Relaxed structures from a DFT study of these cases:
- As in place of one Rh atom in the top plane of the Rh(110) surface
- As in place of one Rh atom 1.2 Å below the Rh(110) surface
- As in place of one Rh atom 4.0 Å below the Rh(110) surface
- As in place of one Rh atom 5.2 Å below the Rh(110) surface

They can include metastable forms, forms that only their symmetry keeps from distorting, and reference structures, such as a clean host or a free molecule. Many lattices were held, and may come from another functional. Learned potentials proposed many of the starting structures, and made any amorphous part.

A slab (1 As and 47 Rh atoms), relaxed in rev-vdW-DF2 with the first 12 atoms held:
48
Lattice="8.0755 0 0 -2.6918 7.6136 0 0 0 22.9" pbc="T T F"
Rh 5.832 0.634 5.5
Rh 1.346 1.903 5.5
Rh 4.935 3.172 5.5
Rh 0.449 4.441 5.5
Rh 4.038 5.71 5.5
Rh -0.449 6.979 5.5
Rh 0 0 6.846
Rh 3.589 1.269 6.846
Rh -0.897 2.538 6.846
Rh 2.692 3.807 6.846
Rh -1.794 5.076 6.846
Rh 1.794 6.345 6.846
Rh 5.831 0.633 8.139
Rh 1.347 1.905 8.139
Rh 4.934 3.17 8.137
Rh 0.453 4.442 8.14
Rh 4.034 5.71 8.14
Rh -0.448 6.981 8.137
Rh 3.589 1.269 9.53
Rh 7.175 2.541 9.536
Rh 2.694 3.809 9.539
Rh -1.795 5.076 9.506
Rh 1.792 6.343 9.539
Rh -2.689 7.611 9.537
Rh 5.835 0.634 10.817
Rh 1.343 1.904 10.817
Rh 4.932 3.172 10.819
Rh 0.447 4.44 10.814
Rh 4.039 5.712 10.814
Rh -0.446 6.98 10.819
Rh 0 0.002 12.186
Rh 3.589 1.269 12.171
Rh -0.897 2.536 12.186
Rh 2.705 3.807 12.18
Rh -1.795 5.076 12.157
Rh 1.782 6.345 12.18
Rh 5.832 0.64 13.565
Rh 1.346 1.898 13.565
Rh 4.936 3.174 13.572
Rh 0.447 4.446 13.56
Rh 4.039 5.706 13.56
Rh -0.449 6.978 13.572
As -1.794 5.075 14.725
Rh 3.589 1.269 14.776
Rh -0.893 2.541 14.798
Rh 2.668 3.798 14.772
Rh 1.819 6.354 14.772
Rh 5.379 7.611 14.798

A slab (1 As and 47 Rh atoms), relaxed in rev-vdW-DF2 with the first 12 atoms held:
48
Lattice="8.0755 0 0 -2.6918 7.6136 0 0 0 22.9" pbc="T T F"
Rh 5.832 0.634 5.5
Rh 1.346 1.903 5.5
Rh 4.935 3.172 5.5
Rh 0.449 4.441 5.5
Rh 4.038 5.71 5.5
Rh -0.449 6.979 5.5
Rh 0 0 6.846
Rh 3.589 1.269 6.846
Rh -0.897 2.538 6.846
Rh 2.692 3.807 6.846
Rh -1.794 5.076 6.846
Rh 1.794 6.345 6.846
Rh 5.832 0.635 8.142
Rh 1.347 1.904 8.139
Rh 4.935 3.172 8.132
Rh 0.448 4.441 8.139
Rh 4.038 5.71 8.142
Rh -0.449 6.979 8.136
Rh -0.001 0.002 9.53
Rh 3.578 1.269 9.542
Rh 7.173 2.537 9.535
Rh 2.697 3.808 9.535
Rh -1.784 5.076 9.542
Rh 1.795 6.343 9.53
Rh 5.828 0.638 10.818
Rh 1.343 1.909 10.814
Rh 4.935 3.172 10.838
Rh 0.452 4.436 10.814
Rh 4.042 5.707 10.818
Rh -0.449 6.979 10.816
Rh 0.012 0.005 12.169
Rh 3.621 1.3 12.178
Rh 7.154 2.545 12.183
Rh 2.716 3.8 12.183
Rh 6.249 5.045 12.178
Rh 1.782 6.34 12.169
Rh 5.839 0.618 13.536
Rh 1.37 1.903 13.535
Rh 0.425 4.442 13.535
Rh 4.031 5.727 13.536
Rh -0.449 6.979 13.527
Rh 0.003 0.001 14.745
Rh 1.792 6.344 14.745
Rh 3.594 1.273 14.766
Rh 7.177 2.531 14.768
Rh 2.693 3.814 14.768
Rh 6.275 5.072 14.766
As 4.935 3.172 15.352

A slab (1 As and 47 Rh atoms), relaxed in rev-vdW-DF2 with the first 12 atoms held:
48
Lattice="8.0755 0 0 -2.6918 7.6136 0 0 0 22.9" pbc="T T F"
Rh 5.832 0.634 5.5
Rh 1.346 1.903 5.5
Rh 4.935 3.172 5.5
Rh 0.449 4.441 5.5
Rh 4.038 5.71 5.5
Rh -0.449 6.979 5.5
Rh 0 0 6.846
Rh 3.589 1.269 6.846
Rh -0.897 2.538 6.846
Rh 2.692 3.807 6.846
Rh -1.794 5.076 6.846
Rh 1.794 6.345 6.846
Rh 5.835 0.631 8.143
Rh 1.356 1.904 8.133
Rh 4.935 3.172 8.127
Rh 0.439 4.44 8.133
Rh 4.035 5.714 8.143
Rh -0.449 6.979 8.133
Rh 0.005 0.002 9.541
Rh 3.593 1.272 9.536
Rh -0.896 2.54 9.537
Rh 2.691 3.805 9.537
Rh 6.277 5.073 9.536
Rh 1.79 6.343 9.541
Rh 5.833 0.634 10.823
Rh 1.346 1.9 10.818
As 4.935 3.172 10.82
Rh 0.448 4.445 10.818
Rh 4.037 5.711 10.823
Rh -0.449 6.979 10.82
Rh 0.007 0.004 12.183
Rh 3.583 1.264 12.195
Rh -0.885 2.539 12.198
Rh 2.68 3.805 12.197
Rh -1.788 5.081 12.195
Rh 1.788 6.341 12.183
Rh 5.833 0.632 13.572
Rh 1.352 1.902 13.585
Rh 4.935 3.172 13.558
Rh 0.442 4.443 13.585
Rh 4.038 5.712 13.572
Rh -0.449 6.979 13.588
Rh 3.579 1.264 14.782
Rh 7.177 2.534 14.785
Rh 2.693 3.811 14.785
Rh -1.784 5.081 14.782
Rh 1.802 6.347 14.774
Rh 5.376 7.612 14.774

A slab (1 As and 47 Rh atoms), relaxed in rev-vdW-DF2 with the first 12 atoms held:
48
Lattice="8.0755 0 0 -2.6918 7.6136 0 0 0 22.9" pbc="T T F"
Rh 5.832 0.634 5.5
Rh 1.346 1.903 5.5
Rh 4.935 3.172 5.5
Rh 0.449 4.441 5.5
Rh 4.038 5.71 5.5
Rh -0.449 6.979 5.5
Rh 0 0 6.846
Rh 3.589 1.269 6.846
Rh -0.897 2.538 6.846
Rh 2.692 3.807 6.846
Rh -1.794 5.076 6.846
Rh 1.794 6.345 6.846
Rh 5.835 0.637 8.141
Rh 1.339 1.895 8.133
Rh 4.95 3.172 8.132
Rh 0.434 4.442 8.132
Rh 4.045 5.719 8.133
Rh -0.451 6.977 8.141
Rh 0 0 9.542
Rh 3.589 1.271 9.535
Rh 7.179 2.534 9.544
As 2.692 3.807 9.548
Rh -1.795 5.08 9.544
Rh 1.795 6.342 9.535
Rh 5.835 0.635 10.816
Rh 1.349 1.906 10.816
Rh 4.936 3.172 10.823
Rh 0.448 4.442 10.823
Rh 4.035 5.708 10.816
Rh -0.451 6.978 10.816
Rh 0 0 12.197
Rh 3.592 1.269 12.182
Rh -0.888 2.54 12.193
Rh 2.692 3.807 12.209
Rh 6.272 5.074 12.193
Rh 1.792 6.345 12.182
Rh 5.83 0.636 13.571
Rh 1.338 1.9 13.551
Rh 4.938 3.172 13.583
Rh 0.446 4.441 13.583
Rh 4.046 5.713 13.551
Rh -0.446 6.978 13.571
Rh 0 0 14.783
Rh 3.584 1.272 14.772
Rh -0.897 2.538 14.776
Rh 2.692 3.807 14.792
Rh -1.795 5.076 14.776
Rh 1.8 6.342 14.772
